Relaxed structures: Im-3m Cs(110) on Pnma Ca2Ge(100)

5 cells of Cs(110) on 3 of Ca2Ge(100), with [1-1-3] along [011]; the film is strained by +1.2% and −4.1% in the plane and +0.7% along its normal. The learned potential PET-MAD placed the film on the substrate, for up to three pairs of terminations. DFT then relaxed up to 6 Å on each side of the interface, with the rest of the substrate held and the rest of the film rigid, and the same atoms of each slab alone.

The interface (Ca72Cs15Ge36), relaxed in r2SCAN+rVV10:
123
Lattice="4.8228 8.9986 0 -9.6456 8.9986 0 0 0 46.08" pbc="T T F"
Ca -3.619 7.314 6.59
Ca 1.204 7.314 6.59
Ca -3.619 16.313 6.59
Ca -3.622 3.648 7.063
Ca 1.201 3.648 7.063
Ca -3.622 12.647 7.063
Ge -1.208 5.561 7.685
Ge -6.031 14.56 7.685
Ge -1.208 14.56 7.685
Ge -8.44 9.963 8.157
Ge -3.617 9.963 8.157
Ge 1.206 9.963 8.157
Ca -6.028 8.479 8.784
Ca -1.205 8.479 8.784
Ca 3.618 8.479 8.784
Ca -1.202 2.901 9.67
Ca -6.025 11.899 9.67
Ca -1.203 11.899 9.67
Ca -3.615 6.122 10.036
Ca 1.208 6.122 10.036
Ca -3.615 15.121 10.036
Ca -8.441 9.688 11.124
Ca -3.618 9.688 11.124
Ca 1.205 9.688 11.124
Ge -3.617 3.572 11.83
Ge 1.206 3.572 11.83
Ge -6.029 8.071 11.777
Ge -1.206 8.071 11.777
Ge 3.617 8.071 11.777
Ge -3.617 12.57 11.83
Ca -1.206 5.186 12.533
Ca -6.029 14.184 12.533
Ca -1.206 14.184 12.533
Ca -1.206 1.605 13.567
Ca -6.029 10.603 13.567
Ca -1.206 10.603 13.567
Ca -3.617 7.394 13.848
Ca 1.206 7.394 13.848
Ca -3.617 16.393 13.848
Ca -3.617 3.813 14.883
Ca 1.206 3.813 14.883
Ca -3.617 12.811 14.883
Ge -1.206 5.427 15.585
Ge -8.44 9.926 15.638
Ge -3.617 9.926 15.638
Ge 1.206 9.926 15.638
Ge -6.029 14.425 15.585
Ge -1.206 14.425 15.585
Ca -6.029 8.312 16.34
Ca -1.206 8.312 16.34
Ca 3.617 8.312 16.34
Ca -1.206 2.895 17.375
Ca -6.029 11.893 17.375
Ca -1.206 11.893 17.375
Ca -3.617 6.104 17.656
Ca 1.206 6.104 17.656
Ca -3.617 15.103 17.656
Ca -8.44 9.685 18.69
Ca -3.617 9.685 18.69
Ca 1.206 9.685 18.69
Ge -3.617 3.572 19.446
Ge 1.206 3.572 19.446
Ge -6.029 8.071 19.393
Ge -1.206 8.071 19.393
Ge 3.617 8.071 19.393
Ge -3.617 12.57 19.446
Ca -1.206 5.186 20.148
Ca -6.029 14.184 20.148
Ca -1.206 14.184 20.148
Ca -1.206 1.605 21.183
Ca -6.029 10.603 21.183
Ca -1.206 10.603 21.183
Ca -3.617 7.394 21.464
Ca 1.206 7.394 21.464
Ca -3.617 16.393 21.464
Ca -3.617 3.813 22.498
Ca 1.206 3.813 22.498
Ca -3.617 12.811 22.498
Ge -1.206 5.427 23.2
Ge -8.441 9.941 23.22
Ge -3.616 9.935 23.244
Ge 1.202 9.93 23.192
Ge -6.029 14.425 23.2
Ge -1.206 14.425 23.2
Ca 3.619 8.311 23.917
Ca -6.04 8.3 23.955
Ca -1.201 8.294 23.951
Ca -1.197 2.878 24.921
Ca -1.22 11.852 24.921
Ca -6.027 11.878 24.974
Ca -3.623 6.092 25.28
Ca 1.271 6.083 25.327
Ca -3.691 15.079 25.352
Ca 1.215 9.573 26.203
Ca -8.458 9.57 26.252
Ca -3.617 9.572 26.297
Ge -6.041 8.106 26.978
Ge -1.187 8.138 26.991
Ge 3.603 8.082 26.961
Ge -3.608 3.506 27.081
Ge 1.185 3.483 27.2
Ge -3.626 12.489 27.251
Ca -1.187 5.325 27.721
Ca -1.21 14.288 27.705
Ca -6.067 14.299 27.957
Ca -1.269 1.888 28.411
Ca -1.126 10.88 28.444
Ca -6.062 10.822 28.482
Cs -3.629 7.35 30.219
Cs -3.603 16.737 30.219
Cs 1.271 8.053 30.371
Cs -3.572 12.388 31.525
Cs 0.941 3.682 31.556
Cs -1.203 2.035 35.304
Cs -1.203 7.434 35.304
Cs -6.026 9.234 35.304
Cs -1.203 12.833 35.304
Cs -6.026 14.633 35.304
Cs 1.209 3.833 39.686
Cs -3.614 5.633 39.686
Cs 1.209 9.232 39.686
Cs -3.614 11.032 39.686
Cs -3.613 16.431 39.686

The strained slab of Im-3m Cs(110) alone (Cs15), relaxed in r2SCAN+rVV10:
15
Lattice="4.8228 8.9986 0 -9.6456 8.9986 0 0 0 22.4" pbc="T T F"
Cs 1.07 3.861 6.815
Cs -3.753 5.66 6.815
Cs 1.07 9.26 6.815
Cs -3.753 11.059 6.815
Cs -3.753 16.459 6.815
Cs -1.342 2.061 11.203
Cs -1.342 7.46 11.203
Cs -6.165 9.26 11.203
Cs -1.342 12.859 11.203
Cs -6.165 14.659 11.203
Cs 1.071 3.859 15.585
Cs -3.752 5.659 15.585
Cs 1.071 9.258 15.585
Cs -3.752 11.058 15.585
Cs -3.752 16.457 15.585
